Relaxed point defects in Sn3Ir2Te3 (R-3)

Each is one defect in a periodic cell, named by the atoms that it adds and removes. Nearby atoms may have rearranged, and its site needn't be the most stable one. Unless it was free, the lattice is the bulk crystal's, which may come from another functional.

Ir in place of one Sn atom (Ir17Sn23Te24, charge +1), relaxed in r2SCAN+rVV10:
64
Lattice="-6.6188 -11.4641 0 -13.2376 0 0 0 -7.6428 -10.8278" pbc="T T T"
Sn -7.733 -13.344 -10.737
Sn -4.459 -11.492 -10.729
Sn -7.705 -9.617 -10.73
Sn -8.794 -16.654 -9.922
Sn -14.281 -10.731 -9.926
Sn -10.032 -7.013 -9.918
Ir -13.243 -15.284 -9.479
Ir -6.634 -15.309 -9.422
Ir -9.957 -9.555 -9.443
Ir -3.306 -9.545 -9.447
Te -4.35 -13.92 -9.161
Te -9.909 -12.213 -9.171
Te -5.634 -8.255 -9.183
Te -14.53 -17.154 -8.118
Te -10.992 -15.466 -8.106
Te -14.204 -13.228 -8.112
Te -12.283 -9.654 -8.094
Te -2.276 -7.428 -8.1
Te -11.933 -5.759 -8.098
Te -3.331 -10.723 -7.068
Te -8.894 -9 -7.076
Te -7.623 -14.766 -7
Ir -16.532 -13.378 -6.791
Ir -9.932 -13.391 -6.781
Ir -6.606 -7.625 -6.795
Ir -13.265 -7.576 -6.687
Sn -12.189 -12.182 -6.31
Sn -4.418 -6.278 -6.335
Sn -9.809 -4.455 -6.308
Sn -5.537 -13.362 -5.489
Sn -8.776 -11.434 -5.518
Sn -5.51 -9.598 -5.516
Ir -1.026 -5.479 -5.487
Sn -14.349 -9.503 -5.283
Sn -11.068 -7.706 -5.303
Sn -9.974 -14.624 -4.488
Sn -15.4 -12.838 -4.5
Sn -7.654 -6.907 -4.512
Ir -6.613 -11.459 -4.059
Ir -9.935 -5.755 -4.054
Ir -3.168 -5.73 -4.089
Ir -13.237 -11.485 -4.02
Te -12.419 -4.557 -3.904
Te -10.944 -10.131 -3.751
Te -16.512 -8.405 -3.755
Te -5.575 -5.871 -2.752
Te -7.905 -13.321 -2.694
Te -17.592 -11.652 -2.687
Te -7.589 -9.4 -2.694
Te -8.919 -3.661 -2.738
Te -5.328 -1.967 -2.717
Te -9.966 -6.909 -1.665
Te -14.238 -10.884 -1.632
Te -15.52 -5.193 -1.648
Ir -16.56 -9.563 -1.367
Ir -9.918 -9.559 -1.384
Ir -13.265 -3.826 -1.403
Ir -6.62 -3.841 -1.369
Sn -5.569 -8.357 -0.893
Sn -11.101 -2.473 -0.912
Sn -3.208 -0.637 -0.898
Sn -12.175 -9.521 -0.106
Sn -15.41 -7.62 -0.091
Sn -12.138 -5.783 -0.112

Ir in place of one Sn atom (Ir17Sn23Te24, charge +3, atomic moments summing to 1.7 μB), relaxed in r2SCAN+rVV10:
64
Lattice="-6.6188 -11.4641 0 -13.2376 0 0 0 -7.6428 -10.8278" pbc="T T T"
Sn -7.729 -13.344 -10.747
Sn -4.464 -11.492 -10.736
Sn -7.712 -9.626 -10.735
Sn -8.795 -16.649 -9.928
Sn -14.283 -10.732 -9.928
Sn -10.043 -7.016 -9.93
Ir -13.245 -15.29 -9.468
Ir -6.634 -15.309 -9.417
Ir -3.311 -9.552 -9.442
Ir -9.964 -9.549 -9.434
Te -4.355 -13.922 -9.157
Te -9.903 -12.201 -9.165
Te -5.647 -8.277 -9.178
Te -14.535 -17.153 -8.114
Te -10.986 -15.463 -8.115
Te -14.204 -13.224 -8.122
Te -12.294 -9.633 -8.085
Te -2.304 -7.444 -8.121
Te -11.93 -5.751 -8.095
Te -3.335 -10.731 -7.066
Te -8.898 -8.996 -7.078
Te -7.628 -14.751 -7.012
Ir -16.529 -13.382 -6.796
Ir -9.933 -13.395 -6.785
Ir -6.617 -7.624 -6.797
Ir -13.317 -7.515 -6.65
Sn -4.428 -6.285 -6.355
Sn -12.193 -12.187 -6.314
Sn -9.796 -4.454 -6.3
Sn -5.528 -13.343 -5.497
Sn -8.783 -11.434 -5.516
Sn -5.524 -9.602 -5.514
Ir -0.989 -5.481 -5.46
Sn -14.358 -9.528 -5.299
Sn -11.055 -7.71 -5.309
Sn -9.974 -14.613 -4.483
Sn -15.392 -12.847 -4.503
Sn -7.651 -6.905 -4.504
Ir -3.088 -5.744 -4.127
Ir -13.235 -11.487 -4.017
Ir -6.621 -11.469 -4.048
Ir -9.936 -5.751 -4.043
Te -12.384 -4.567 -3.853
Te -10.952 -10.13 -3.754
Te -16.526 -8.399 -3.754
Te -5.558 -5.869 -2.76
Te -7.905 -13.318 -2.683
Te -17.584 -11.654 -2.699
Te -7.597 -9.393 -2.702
Te -8.91 -3.662 -2.735
Te -5.322 -1.961 -2.717
Te -9.964 -6.915 -1.66
Te -14.239 -10.883 -1.637
Te -15.516 -5.198 -1.647
Ir -16.562 -9.564 -1.376
Ir -9.921 -9.562 -1.39
Ir -13.26 -3.826 -1.408
Ir -6.613 -3.845 -1.39
Sn -5.574 -8.366 -0.892
Sn -11.103 -2.466 -0.902
Sn -3.211 -0.636 -0.894
Sn -12.177 -9.518 -0.11
Sn -15.414 -7.63 -0.084
Sn -12.138 -5.785 -0.101

Ir in place of one Sn atom (Ir17Sn23Te24, charge -1, atomic moments summing to 1.6 μB), loosely relaxed in r2SCAN+rVV10:
64
Lattice="-6.6188 -11.4641 0 -13.2376 0 0 0 -7.6428 -10.8278" pbc="T T T"
Sn -7.735 -13.327 -10.735
Sn -4.444 -11.496 -10.734
Sn -7.673 -9.567 -10.715
Sn -16.648 -18.475 -9.937
Sn -8.824 -16.652 -9.872
Sn -14.285 -10.747 -9.931
Ir -13.246 -15.306 -9.459
Ir -6.637 -15.294 -9.451
Ir -9.933 -9.56 -9.446
Ir -3.297 -9.557 -9.45
Te -4.346 -13.927 -9.173
Te -9.92 -12.248 -9.16
Te -5.593 -8.216 -9.187
Te -14.537 -17.16 -8.114
Te -14.205 -13.246 -8.103
Te -12.261 -9.702 -8.131
Te -11.961 -5.781 -8.144
Te -2.354 -7.448 -8.047
Te -11.026 -15.675 -7.912
Te -7.621 -14.673 -7.067
Te -3.334 -10.73 -7.069
Te -8.863 -8.979 -7.074
Ir -16.539 -13.383 -6.796
Ir -9.941 -13.395 -6.771
Ir -13.242 -7.644 -6.775
Ir -6.544 -7.581 -6.809
Ir -4.214 -6.354 -6.443
Sn -12.192 -12.196 -6.306
Sn -9.837 -4.463 -6.325
Sn -5.557 -13.35 -5.516
Sn -8.785 -11.426 -5.531
Sn -5.492 -9.562 -5.515
Sn -1.135 -5.746 -5.383
Sn -14.346 -9.497 -5.317
Sn -11.067 -7.663 -5.324
Sn -15.4 -12.825 -4.512
Sn -7.636 -6.876 -4.536
Sn -3.445 -3.189 -4.504
Ir -6.616 -11.454 -4.077
Ir -13.244 -11.463 -4.031
Ir -9.92 -5.723 -4.042
Ir -3.342 -5.708 -4.037
Te -10.951 -10.1 -3.76
Te -3.308 -8.356 -3.802
Te -12.265 -4.437 -3.778
Te -7.9 -13.331 -2.704
Te -17.594 -11.647 -2.702
Te -7.591 -9.396 -2.711
Te -5.659 -5.862 -2.713
Te -8.883 -3.63 -2.725
Te -5.33 -1.934 -2.697
Te -9.954 -6.899 -1.659
Te -15.524 -5.181 -1.665
Te -14.231 -10.842 -1.646
Ir -16.562 -9.55 -1.392
Ir -9.911 -9.55 -1.381
Ir -13.229 -3.824 -1.375
Ir -6.625 -3.81 -1.345
Sn -5.58 -8.36 -0.904
Sn -11.076 -2.468 -0.903
Sn -3.173 -0.627 -0.887
Sn -12.155 -9.508 -0.094
Sn -15.406 -7.612 -0.102
Sn -12.138 -5.801 -0.075

Ir in place of one Sn atom (Ir17Sn23Te24, charge -3, atomic moments summing to 1.6 μB), loosely relaxed in r2SCAN+rVV10:
64
Lattice="-6.6188 -11.4641 0 -13.2376 0 0 0 -7.6428 -10.8278" pbc="T T T"
Sn -7.727 -13.329 -10.735
Sn -4.43 -11.498 -10.742
Sn -7.655 -9.56 -10.696
Sn -8.825 -16.632 -9.875
Sn -14.279 -10.739 -9.933
Sn -10.006 -7.006 -9.919
Ir -13.231 -15.304 -9.456
Ir -6.627 -15.293 -9.458
Ir -9.937 -9.565 -9.454
Ir -3.292 -9.558 -9.457
Te -4.343 -13.922 -9.169
Te -9.909 -12.242 -9.161
Te -5.583 -8.203 -9.154
Te -14.505 -17.16 -8.09
Te -14.2 -13.248 -8.1
Te -12.261 -9.707 -8.138
Te -2.356 -7.435 -8.083
Te -11.971 -5.788 -8.146
Te -10.981 -15.682 -7.927
Te -7.619 -14.658 -7.076
Te -3.337 -10.721 -7.072
Te -8.901 -8.998 -7.071
Ir -16.537 -13.38 -6.789
Ir -9.939 -13.392 -6.776
Ir -13.254 -7.658 -6.795
Ir -6.605 -7.649 -6.816
Ir -4.153 -6.362 -6.44
Sn -16.463 -15.928 -6.334
Sn -12.189 -12.2 -6.304
Sn -5.557 -13.361 -5.497
Sn -8.787 -11.431 -5.522
Sn -5.5 -9.549 -5.513
Sn -1.313 -5.785 -5.499
Sn -14.359 -9.487 -5.315
Sn -11.082 -7.664 -5.335
Sn -7.63 -6.862 -4.572
Sn -15.407 -12.822 -4.503
Sn -3.461 -3.22 -4.521
Ir -6.615 -11.45 -4.069
Ir -9.924 -5.721 -4.057
Ir -13.252 -11.46 -4.033
Ir -3.326 -5.697 -3.922
Te -10.956 -10.101 -3.759
Te -3.311 -8.334 -3.787
Te -12.301 -4.453 -3.809
Te -7.897 -13.332 -2.696
Te -17.589 -11.633 -2.697
Te -7.587 -9.386 -2.715
Te -5.662 -5.853 -2.721
Te -8.886 -3.637 -2.723
Te -5.335 -1.935 -2.698
Te -9.955 -6.897 -1.675
Te -14.225 -10.835 -1.64
Te -15.5 -5.185 -1.624
Ir -16.553 -9.548 -1.377
Ir -9.903 -9.546 -1.383
Ir -13.211 -3.818 -1.369
Ir -6.628 -3.81 -1.337
Sn -9.784 -12.084 -0.884
Sn -5.571 -8.344 -0.914
Sn -11.057 -2.464 -0.921
Sn -12.14 -9.517 -0.075
Sn -15.395 -7.616 -0.083
Sn -12.123 -5.8 -0.071

Ir in place of one Sn atom (Ir17Sn23Te24, charge +2, atomic moments summing to 0.9 μB), relaxed in r2SCAN+rVV10:
64
Lattice="-6.6188 -11.4641 0 -13.2376 0 0 0 -7.6428 -10.8278" pbc="T T T"
Sn -7.73 -13.345 -10.741
Sn -4.465 -11.49 -10.726
Sn -7.709 -9.62 -10.733
Sn -8.794 -16.648 -9.922
Sn -14.283 -10.732 -9.928
Sn -10.036 -7.019 -9.922
Ir -13.243 -15.285 -9.474
Ir -6.629 -15.311 -9.422
Ir -9.963 -9.557 -9.44
Ir -3.308 -9.546 -9.444
Te -4.351 -13.92 -9.155
Te -9.904 -12.213 -9.175
Te -5.641 -8.258 -9.183
Te -14.529 -17.152 -8.113
Te -10.989 -15.463 -8.109
Te -14.203 -13.226 -8.115
Te -12.293 -9.637 -8.093
Te -2.297 -7.435 -8.106
Te -11.923 -5.755 -8.096
Te -3.332 -10.724 -7.068
Te -8.897 -8.999 -7.082
Te -7.626 -14.775 -6.999
Ir -16.531 -13.374 -6.792
Ir -9.929 -13.392 -6.784
Ir -6.616 -7.625 -6.791
Ir -13.281 -7.54 -6.661
Sn -12.188 -12.183 -6.313
Sn -4.428 -6.284 -6.348
Sn -9.802 -4.449 -6.303
Sn -5.536 -13.366 -5.489
Sn -8.77 -11.436 -5.524
Sn -5.516 -9.601 -5.521
Ir -1.04 -5.525 -5.488
Sn -14.36 -9.51 -5.283
Sn -11.047 -7.713 -5.306
Sn -9.969 -14.606 -4.48
Sn -15.396 -12.837 -4.501
Sn -7.653 -6.907 -4.503
Ir -6.613 -11.459 -4.061
Ir -3.122 -5.725 -4.104
Ir -13.233 -11.484 -4.02
Ir -9.937 -5.751 -4.048
Te -12.413 -4.554 -3.894
Te -10.944 -10.133 -3.751
Te -16.519 -8.409 -3.755
Te -5.564 -5.864 -2.76
Te -7.902 -13.313 -2.692
Te -17.591 -11.651 -2.694
Te -7.59 -9.399 -2.694
Te -8.911 -3.659 -2.738
Te -5.325 -1.964 -2.716
Te -9.967 -6.91 -1.661
Te -14.237 -10.888 -1.633
Te -15.526 -5.192 -1.639
Ir -16.56 -9.568 -1.368
Ir -9.919 -9.558 -1.386
Ir -13.267 -3.826 -1.408
Ir -6.615 -3.842 -1.376
Sn -5.568 -8.361 -0.895
Sn -11.103 -2.472 -0.91
Sn -3.207 -0.633 -0.895
Sn -12.177 -9.521 -0.106
Sn -15.411 -7.63 -0.085
Sn -12.145 -5.788 -0.115

Ir in place of one Sn atom (Ir17Sn23Te24, charge -2, atomic moments summing to 0.8 μB), loosely relaxed in r2SCAN+rVV10:
64
Lattice="-6.6188 -11.4641 0 -13.2376 0 0 0 -7.6428 -10.8278" pbc="T T T"
Sn -7.733 -13.331 -10.739
Sn -4.435 -11.502 -10.742
Sn -7.667 -9.569 -10.713
Sn -16.644 -18.474 -9.935
Sn -8.837 -16.651 -9.861
Sn -14.279 -10.739 -9.93
Ir -13.239 -15.307 -9.456
Ir -6.64 -15.297 -9.454
Ir -3.295 -9.562 -9.456
Ir -9.932 -9.562 -9.448
Te -4.351 -13.928 -9.174
Te -9.914 -12.249 -9.158
Te -5.588 -8.225 -9.192
Te -14.519 -17.165 -8.113
Te -14.202 -13.246 -8.104
Te -12.262 -9.704 -8.133
Te -11.975 -5.789 -8.15
Te -2.401 -7.449 -8.045
Te -11.022 -15.694 -7.889
Te -7.621 -14.662 -7.071
Te -3.338 -10.732 -7.074
Te -8.868 -8.98 -7.074
Ir -16.538 -13.386 -6.797
Ir -9.941 -13.394 -6.769
Ir -13.263 -7.651 -6.788
Ir -6.535 -7.608 -6.837
Ir -4.137 -6.339 -6.374
Sn -16.46 -15.931 -6.336
Sn -12.191 -12.199 -6.303
Sn -5.556 -13.356 -5.507
Sn -8.784 -11.425 -5.532
Sn -5.497 -9.56 -5.523
Sn -1.226 -5.758 -5.442
Sn -14.357 -9.495 -5.32
Sn -11.081 -7.663 -5.337
Sn -7.629 -6.872 -4.571
Sn -15.404 -12.827 -4.512
Sn -3.444 -3.194 -4.499
Ir -6.616 -11.45 -4.076
Ir -9.922 -5.727 -4.058
Ir -13.25 -11.461 -4.031
Ir -3.317 -5.683 -3.949
Te -10.957 -10.096 -3.761
Te -3.313 -8.333 -3.803
Te -12.281 -4.442 -3.794
Te -7.892 -13.327 -2.693
Te -17.59 -11.64 -2.705
Te -7.593 -9.387 -2.721
Te -5.66 -5.853 -2.728
Te -8.883 -3.639 -2.731
Te -5.335 -1.932 -2.694
Te -9.953 -6.898 -1.671
Te -14.23 -10.835 -1.644
Te -15.505 -5.18 -1.625
Ir -16.563 -9.548 -1.39
Ir -9.909 -9.546 -1.382
Ir -13.214 -3.819 -1.368
Ir -6.628 -3.813 -1.345
Sn -9.78 -12.084 -0.881
Sn -5.581 -8.351 -0.912
Sn -11.062 -2.467 -0.912
Sn -12.147 -9.509 -0.085
Sn -15.402 -7.617 -0.092
Sn -12.129 -5.802 -0.071

Ir in place of one Sn atom (Ir17Sn23Te24, charge -4, atomic moments summing to 0.9 μB), loosely relaxed in r2SCAN+rVV10:
64
Lattice="-6.6188 -11.4641 0 -13.2376 0 0 0 -7.6428 -10.8278" pbc="T T T"
Sn -7.726 -13.332 -10.742
Sn -4.433 -11.498 -10.745
Sn -7.659 -9.561 -10.7
Sn -16.615 -18.464 -9.923
Sn -8.837 -16.633 -9.858
Sn -14.279 -10.739 -9.934
Ir -13.235 -15.293 -9.456
Ir -6.629 -15.294 -9.462
Ir -9.939 -9.565 -9.457
Ir -3.296 -9.562 -9.463
Te -4.343 -13.92 -9.172
Te -9.885 -12.237 -9.161
Te -5.588 -8.203 -9.154
Te -14.501 -17.146 -8.075
Te -14.197 -13.241 -8.1
Te -12.259 -9.707 -8.142
Te -2.353 -7.458 -8.085
Te -11.975 -5.793 -8.148
Te -10.992 -15.724 -7.863
Te -7.622 -14.654 -7.079
Te -3.336 -10.722 -7.074
Te -8.914 -8.97 -7.07
Ir -16.537 -13.379 -6.79
Ir -9.93 -13.387 -6.781
Ir -13.255 -7.665 -6.796
Ir -6.61 -7.665 -6.814
Ir -4.114 -6.453 -6.432
Sn -16.466 -15.928 -6.335
Sn -12.179 -12.202 -6.301
Sn -5.557 -13.36 -5.494
Sn -8.79 -11.417 -5.524
Sn -5.487 -9.542 -5.518
Sn -1.35 -5.798 -5.523
Sn -14.361 -9.488 -5.313
Sn -11.086 -7.667 -5.331
Sn -7.629 -6.863 -4.573
Sn -15.407 -12.823 -4.506
Sn -3.46 -3.218 -4.526
Ir -6.609 -11.441 -4.067
Ir -9.922 -5.723 -4.058
Ir -13.254 -11.459 -4.032
Ir -3.328 -5.687 -3.907
Te -10.965 -10.094 -3.753
Te -3.333 -8.321 -3.83
Te -12.304 -4.456 -3.811
Te -7.891 -13.323 -2.698
Te -17.581 -11.631 -2.698
Te -7.592 -9.382 -2.719
Te -5.664 -5.852 -2.723
Te -8.885 -3.638 -2.729
Te -5.335 -1.935 -2.701
Te -9.956 -6.896 -1.673
Te -14.227 -10.828 -1.637
Te -15.503 -5.173 -1.616
Ir -16.554 -9.539 -1.385
Ir -9.903 -9.543 -1.378
Ir -13.206 -3.813 -1.369
Ir -6.628 -3.812 -1.34
Sn -9.784 -12.083 -0.884
Sn -5.572 -8.35 -0.915
Sn -11.054 -2.46 -0.923
Sn -12.139 -9.499 -0.07
Sn -15.387 -7.617 -0.09
Sn -12.112 -5.789 -0.054

Ir in place of one Te atom (Ir17Sn24Te23, charge +1, atomic moments summing to 1.8 μB), relaxed in r2SCAN+rVV10:
64
Lattice="-6.6188 -11.4641 0 -13.2376 0 0 0 -7.6428 -10.8278" pbc="T T T"
Sn -7.739 -13.329 -10.742
Sn -4.453 -11.476 -10.747
Sn -7.682 -9.567 -10.74
Sn -16.661 -18.475 -9.944
Sn -8.776 -16.652 -9.938
Sn -14.297 -10.889 -9.853
Ir -9.942 -9.551 -9.45
Ir -6.627 -15.289 -9.448
Ir -3.299 -9.56 -9.449
Ir -13.32 -15.155 -9.332
Te -4.325 -13.922 -9.2
Te -9.887 -12.195 -9.159
Te -5.612 -8.233 -9.183
Ir -14.224 -13.128 -8.166
Te -10.992 -15.472 -8.083
Te -12.281 -9.709 -8.135
Te -2.256 -7.461 -8.147
Te -11.957 -5.773 -8.135
Te -7.911 -5.726 -8.111
Te -7.604 -14.661 -7.06
Te -16.494 -10.733 -7.073
Te -8.906 -9.011 -7.07
Ir -16.395 -13.406 -6.872
Ir -9.954 -13.387 -6.799
Ir -6.607 -7.653 -6.799
Ir -13.237 -7.643 -6.772
Sn -12.339 -12.292 -6.427
Sn -4.454 -6.293 -6.312
Sn -9.826 -4.494 -6.314
Sn -5.493 -13.341 -5.535
Sn -8.799 -11.453 -5.511
Sn -5.494 -9.619 -5.525
Sn -14.312 -9.503 -5.299
Sn -11.076 -7.691 -5.306
Sn -14.3 -5.748 -5.319
Sn -10.037 -14.643 -4.512
Sn -15.363 -12.863 -4.519
Sn -7.673 -6.951 -4.502
Ir -6.607 -11.465 -4.08
Ir -13.239 -11.489 -4.032
Ir -9.928 -5.741 -4.023
Ir -3.316 -5.73 -4.036
Te -10.958 -10.138 -3.767
Te -16.506 -8.383 -3.769
Te -12.232 -4.411 -3.775
Te -7.902 -13.33 -2.702
Te -17.584 -11.639 -2.709
Te -7.602 -9.428 -2.696
Te -5.644 -5.878 -2.725
Te -8.886 -3.647 -2.717
Te -5.322 -1.952 -2.713
Te -15.512 -5.17 -1.674
Te -14.208 -10.833 -1.648
Te -10.001 -6.896 -1.637
Ir -16.539 -9.549 -1.383
Ir -9.936 -9.545 -1.381
Ir -13.231 -3.811 -1.389
Ir -6.623 -3.823 -1.357
Sn -5.572 -8.37 -0.91
Sn -11.093 -2.435 -0.906
Sn -3.199 -0.636 -0.899
Sn -15.437 -7.578 -0.08
Sn -12.177 -9.478 -0.046
Sn -12.141 -5.697 -0.001

Ir in place of one Te atom (Ir17Sn24Te23, charge -1), relaxed in r2SCAN+rVV10:
64
Lattice="-6.6188 -11.4641 0 -13.2376 0 0 0 -7.6428 -10.8278" pbc="T T T"
Sn -12.166 -13.349 -10.817
Sn -7.736 -13.322 -10.737
Sn -4.442 -11.488 -10.74
Sn -7.677 -9.563 -10.736
Sn -16.638 -18.453 -9.932
Sn -8.782 -16.641 -9.928
Sn -14.29 -10.956 -9.793
Ir -6.622 -15.281 -9.451
Ir -9.929 -9.53 -9.452
Ir -13.269 -15.227 -9.397
Ir -3.294 -9.567 -9.445
Te -17.527 -13.917 -9.182
Te -9.895 -12.184 -9.163
Te -5.61 -8.242 -9.176
Ir -14.258 -13.146 -8.213
Te -10.991 -15.469 -8.092
Te -12.269 -9.692 -8.143
Te -2.246 -7.464 -8.15
Te -11.95 -5.759 -8.132
Te -7.916 -5.709 -8.089
Te -7.613 -14.659 -7.059
Te -16.508 -10.745 -7.071
Te -8.896 -9.008 -7.069
Ir -16.475 -13.394 -6.811
Ir -9.968 -13.382 -6.806
Ir -6.6 -7.652 -6.789
Ir -13.228 -7.629 -6.766
Sn -12.429 -12.326 -6.518
Sn -4.443 -6.289 -6.324
Sn -9.802 -4.472 -6.309
Sn -5.52 -13.339 -5.524
Sn -8.819 -11.454 -5.508
Sn -5.492 -9.623 -5.521
Sn -14.311 -9.515 -5.329
Sn -11.066 -7.684 -5.309
Sn -14.293 -5.742 -5.318
Sn -10.046 -14.634 -4.522
Sn -15.355 -12.871 -4.543
Sn -7.666 -6.949 -4.496
Ir -13.242 -11.492 -4.053
Ir -6.623 -11.464 -4.073
Ir -9.918 -5.738 -4.02
Ir -3.312 -5.72 -4.043
Te -10.962 -10.139 -3.779
Te -16.498 -8.379 -3.769
Te -12.23 -4.414 -3.763
Te -7.911 -13.335 -2.698
Te -17.589 -11.637 -2.701
Te -7.595 -9.422 -2.687
Te -5.636 -5.865 -2.726
Te -8.884 -3.637 -2.708
Te -5.325 -1.947 -2.72
Te -14.212 -10.845 -1.659
Te -15.507 -5.174 -1.673
Te -10.002 -6.895 -1.631
Ir -9.93 -9.556 -1.384
Ir -16.54 -9.538 -1.378
Ir -13.232 -3.808 -1.378
Ir -6.616 -3.816 -1.351
Sn -5.563 -8.355 -0.904
Sn -11.101 -2.426 -0.893
Sn -3.194 -0.642 -0.891
Sn -12.175 -9.495 -0.065
Sn -15.406 -7.579 -0.069

Ir in place of one Te atom (Ir17Sn24Te23, charge -3, atomic moments summing to 1.5 μB), relaxed in r2SCAN+rVV10:
64
Lattice="-6.6188 -11.4641 0 -13.2376 0 0 0 -7.6428 -10.8278" pbc="T T T"
Sn -11.952 -13.278 -10.728
Sn -4.458 -11.5 -10.73
Sn -7.68 -9.627 -10.683
Sn -7.955 -13.13 -10.459
Sn -8.772 -16.613 -9.972
Sn -14.278 -10.741 -9.944
Sn -10.032 -7.015 -9.938
Ir -13.23 -15.283 -9.491
Ir -6.631 -15.272 -9.454
Ir -3.296 -9.549 -9.464
Ir -9.908 -9.539 -9.439
Te -4.348 -13.927 -9.184
Ir -10.039 -12.205 -9.208
Te -5.616 -8.233 -9.186
Te -10.94 -15.432 -8.174
Te -12.23 -9.729 -8.15
Te -2.248 -7.444 -8.167
Te -14.524 -17.151 -8.117
Te -14.212 -13.242 -8.122
Te -11.944 -5.76 -8.13
Te -7.618 -14.676 -7.076
Te -3.338 -10.731 -7.087
Te -8.891 -8.984 -7.056
Ir -16.542 -13.387 -6.805
Ir -9.93 -13.397 -6.837
Ir -13.237 -7.645 -6.776
Ir -6.6 -7.63 -6.789
Sn -12.159 -12.192 -6.382
Sn -4.449 -6.247 -6.338
Sn -9.828 -4.473 -6.331
Sn -8.755 -11.459 -5.586
Sn -5.549 -13.366 -5.51
Sn -5.5 -9.601 -5.509
Sn -14.342 -9.519 -5.35
Sn -11.067 -7.674 -5.327
Sn -14.313 -5.754 -5.33
Sn -10.031 -14.648 -4.539
Sn -15.409 -12.835 -4.51
Sn -7.657 -6.92 -4.504
Ir -13.237 -11.482 -4.074
Ir -6.613 -11.473 -4.079
Ir -9.918 -5.733 -4.045
Ir -3.332 -5.734 -4.033
Te -10.942 -10.137 -3.797
Te -16.524 -8.393 -3.772
Te -12.249 -4.445 -3.757
Te -7.905 -13.34 -2.707
Te -17.596 -11.703 -2.66
Te -7.588 -9.419 -2.704
Te -5.659 -5.878 -2.684
Te -8.854 -3.657 -2.73
Te -5.331 -1.959 -2.723
Te -14.235 -10.868 -1.671
Te -15.52 -5.177 -1.658
Te -9.972 -6.887 -1.639
Ir -16.564 -9.552 -1.39
Ir -9.924 -9.568 -1.411
Ir -13.239 -3.834 -1.38
Ir -6.626 -3.824 -1.333
Sn -9.839 -12.112 -0.932
Sn -5.58 -8.333 -0.897
Sn -10.997 -2.681 -0.803
Sn -12.182 -9.486 -0.151
Sn -15.391 -7.619 -0.112

Ir in place of one Te atom (Ir17Sn24Te23, charge +2, atomic moments summing to 0.9 μB), relaxed in r2SCAN+rVV10:
64
Lattice="-6.6188 -11.4641 0 -13.2376 0 0 0 -7.6428 -10.8278" pbc="T T T"
Sn -12.142 -13.336 -10.821
Sn -4.457 -11.473 -10.752
Sn -7.744 -13.33 -10.741
Sn -7.685 -9.574 -10.744
Sn -16.675 -18.488 -9.958
Sn -8.775 -16.654 -9.938
Sn -14.297 -10.864 -9.875
Ir -9.949 -9.562 -9.451
Ir -6.629 -15.287 -9.44
Ir -3.301 -9.56 -9.449
Ir -13.355 -15.133 -9.284
Te -4.352 -13.912 -9.194
Te -9.886 -12.198 -9.152
Te -5.611 -8.248 -9.184
Ir -14.206 -13.096 -8.159
Te -14.513 -17.212 -8.146
Te -11.004 -15.466 -8.065
Te -12.284 -9.707 -8.136
Te -2.258 -7.463 -8.146
Te -11.955 -5.775 -8.134
Te -7.608 -14.659 -7.062
Te -16.485 -10.739 -7.082
Te -8.91 -9.009 -7.072
Ir -16.363 -13.417 -6.897
Ir -9.951 -13.385 -6.794
Ir -13.237 -7.644 -6.775
Ir -6.608 -7.649 -6.809
Sn -12.327 -12.287 -6.414
Sn -4.453 -6.297 -6.308
Sn -9.844 -4.494 -6.31
Sn -5.486 -13.34 -5.539
Sn -8.79 -11.454 -5.511
Sn -5.494 -9.618 -5.529
Sn -14.31 -9.505 -5.295
Sn -11.078 -7.696 -5.304
Sn -14.305 -5.746 -5.325
Sn -15.352 -12.869 -4.522
Sn -7.674 -6.952 -4.505
Sn -3.414 -3.183 -4.508
Ir -6.599 -11.462 -4.08
Ir -13.231 -11.487 -4.026
Ir -9.932 -5.744 -4.024
Ir -3.316 -5.735 -4.032
Te -10.953 -10.136 -3.761
Te -16.504 -8.386 -3.771
Te -12.234 -4.408 -3.78
Te -7.892 -13.324 -2.7
Te -17.574 -11.636 -2.719
Te -7.605 -9.427 -2.699
Te -5.645 -5.881 -2.725
Te -8.885 -3.652 -2.723
Te -5.319 -1.954 -2.709
Te -15.516 -5.171 -1.671
Te -14.203 -10.834 -1.644
Te -10.005 -6.89 -1.632
Ir -16.536 -9.548 -1.387
Ir -9.943 -9.537 -1.379
Ir -13.232 -3.814 -1.394
Ir -6.626 -3.827 -1.361
Sn -9.82 -12.097 -0.9
Sn -5.572 -8.369 -0.911
Sn -11.088 -2.439 -0.918
Sn -15.448 -7.573 -0.072
Sn -12.179 -9.493 -0.028
